Relaxed crystal structures

Na2CaZrF8 (I-4), relaxed in PBE0:
{"group": "I-4", "cell": {"a": 5.493, "c": 10.524}, "sites": [["Na", "2a", 0, 0, 0], ["Na", "2c", 0, 0.5, 0.25], ["Ca", "2b", 0, 0, 0.5], ["Zr", "2d", 0, 0.5, 0.75], ["F", "8g", 0.1727, 0.3076, 0.9028], ["F", "8g", 0.2134, 0.2233, 0.6688]]}

Na3AlF6 (P21/c), relaxed in PBE0:
{"group": "P2_1/n", "cell": {"a": 5.406, "b": 5.617, "c": 7.789, "beta": 90.19}, "sites": [["Al", "2a", 0, 0, 0], ["Na", "2d", 0, 0, 0.5], ["Na", "4e", 0.5164, 0.9452, 0.2461], ["F", "4e", 0.1084, 0.0489, 0.2179], ["F", "4e", 0.7281, 0.1747, 0.0478], ["F", "4e", 0.164, 0.2669, 0.933]]}

Na3Li3Al2F12 (Ia-3d), relaxed in PBE0:
{"group": "Ia-3d", "cell": {"a": 12.15}, "sites": [["Al", "16a", 0, 0, 0], ["Na", "24c", 0.125, 0, 0.25], ["Li", "24d", 0.375, 0, 0.25], ["F", "96h", -0.0288, 0.0423, 0.1402]]}

NaCaAlF6 (P321), relaxed in PBE0:
{"group": "P321", "cell": {"a": 8.976, "c": 5.075}, "sites": [["Ca", "3e", 0.3706, 0, 0], ["Na", "3f", 0.7121, 0, 0.5], ["Al", "1a", 0, 0, 0], ["Al", "2d", "1/3", "2/3", 0.5023], ["F", "6g", 0.1078, 0.9149, 0.8009], ["F", "6g", 0.4115, 0.5555, 0.7097], ["F", "6g", 0.2534, 0.7765, 0.2956]]}

Na2LiAlF6 (P21/c), relaxed in PBE0:
{"group": "P2_1/n", "cell": {"a": 5.264, "b": 5.375, "c": 7.473, "beta": 90.1}, "sites": [["Al", "2a", 0, 0, 0], ["Li", "2d", 0, 0, 0.5], ["Na", "4e", 0.5098, 0.9553, 0.2498], ["F", "4e", 0.0786, 0.0224, 0.2349], ["F", "4e", 0.7236, 0.1928, 0.0388], ["F", "4e", 0.1889, 0.2752, 0.9571]]}

NaLi2AlF6 (R3), relaxed in r2SCAN:
{"group": "R3", "cell": {"a": 5.158, "c": 12.976}, "sites": [["Al", "3a", 0, 0, 0], ["Li", "3a", 0, 0, 0.5036], ["Na", "3a", 0, 0, 0.2688], ["Li", "3a", 0, 0, 0.7887], ["F", "9b", 0.0402, 0.3108, 0.0757], ["F", "9b", 0.9336, 0.6963, 0.9129]]}

NaLi2AlF6 (P42/n), relaxed in r2SCAN:
{"group": "P4_2/n", "origin": 2, "cell": {"a": 7.276, "c": 7.333}, "sites": [["Na", "4e", 0.25, 0.75, 0.7783], ["Li", "2a", 0.25, 0.25, 0.25], ["Li", "2b", 0.25, 0.25, 0.75], ["Li", "4c", 0, 0, 0], ["Al", "4d", 0, 0, 0.5], ["F", "8g", 0.0645, 0.0552, 0.7323], ["F", "8g", 0.7671, 0.9517, 0.5771], ["F", "8g", 0.7371, 0.0581, 0.9638]]}

NaLi2AlF6 (P42/n), relaxed in PBE0:
{"group": "P4_2/n", "origin": 2, "cell": {"a": 7.318, "c": 7.391}, "sites": [["Na", "4e", 0.25, 0.75, 0.7771], ["Li", "2a", 0.25, 0.25, 0.25], ["Li", "2b", 0.25, 0.25, 0.75], ["Li", "4c", 0, 0, 0], ["Al", "4d", 0, 0, 0.5], ["F", "8g", 0.0653, 0.0551, 0.7302], ["F", "8g", 0.7689, 0.9514, 0.5778], ["F", "8g", 0.7359, 0.0582, 0.9648]]}

NaMgAlF6 (P321), relaxed in PBE0:
{"group": "P321", "cell": {"a": 8.639, "c": 4.675}, "sites": [["Mg", "3e", 0.3595, 0, 0], ["Na", "3f", 0.6996, 0, 0.5], ["Al", "1a", 0, 0, 0], ["Al", "2d", "1/3", "2/3", 0.5052], ["F", "6g", 0.1202, 0.9177, 0.7914], ["F", "6g", 0.4314, 0.5669, 0.7343], ["F", "6g", 0.2602, 0.7889, 0.2777]]}

NaLi2AlF6 (I41/acd), relaxed in PBE0:
{"group": "I4_1/acd", "origin": 2, "cell": {"a": 12.137, "c": 12.013}, "sites": [["Al", "16c", 0, 0, 0], ["Na", "16e", 0.1207, 0, 0.25], ["Li", "8b", 0, 0.25, 0.125], ["Li", "8a", 0, 0.25, 0.375], ["Li", "16e", 0.3678, 0, 0.25], ["F", "32g", -0.0346, 0.0314, 0.1411], ["F", "32g", 0.0357, 0.146, -0.0155], ["F", "32g", 0.14, -0.0246, 0.0452]]}

NaLi2AlF6 (Iba2), relaxed in PBE0:
{"group": "Iba2", "cell": {"a": 12.043, "b": 12.158, "c": 12.171}, "sites": [["Na", "4a", 0, 0, 0], ["Na", "4b", 0, 0.5, 0.2429], ["Na", "8c", 0.2456, 0.1282, 0.3699], ["Li", "4a", 0, 0, 0.2533], ["Li", "4b", 0, 0.5, 0.4919], ["Li", "8c", 0.1246, 0.2459, 0.123], ["Li", "8c", 0.1275, 0.2128, 0.6647], ["Li", "8c", 0.2476, 0.3808, 0.3818], ["Al", "8c", 0.0025, 0.2488, 0.8718], ["Al", "8c", 0.249, 0.0049, 0.6263], ["F", "8c", 0.0146, 0.2817, 0.2256], ["F", "8c", 0.0314, 0.2075, 0.0102], ["F", "8c", 0.0426, 0.1088, 0.3456], ["F", "8c", 0.0475, 0.3888, 0.8956], ["F", "8c", 0.1061, 0.0482, 0.6583], ["F", "8c", 0.1113, 0.475, 0.5907], ["F", "8c", 0.1374, 0.2826, 0.404], ["F", "8c", 0.1449, 0.2149, 0.8286], ["F", "8c", 0.2033, 0.0198, 0.9866], ["F", "8c", 0.2076, 0.4704, 0.2667], ["F", "8c", 0.2215, 0.135, 0.166], ["F", "8c", 0.2343, 0.3489, 0.0938]]}

NaLi2AlF6 (Pna21), relaxed in PBE0:
{"group": "Pna2_1", "cell": {"a": 10.171, "b": 8.191, "c": 5.114}, "sites": [["Al", "4a", 0.1299, 0.2405, 0], ["Na", "4a", 0.3777, 0.3399, 0.5015], ["Li", "4a", 0.0988, 0.4627, 0.5151], ["Li", "4a", 0.3504, 0.5468, -0.0143], ["F", "4a", 0.2279, 0.0721, 0.1402], ["F", "4a", 0.0459, 0.2605, 0.3064], ["F", "4a", 0.2163, 0.221, 0.6982], ["F", "4a", 0.0297, 0.4008, 0.8543], ["F", "4a", 0.2481, 0.3834, 0.1283], ["F", "4a", 0.0131, 0.0868, 0.88]]}
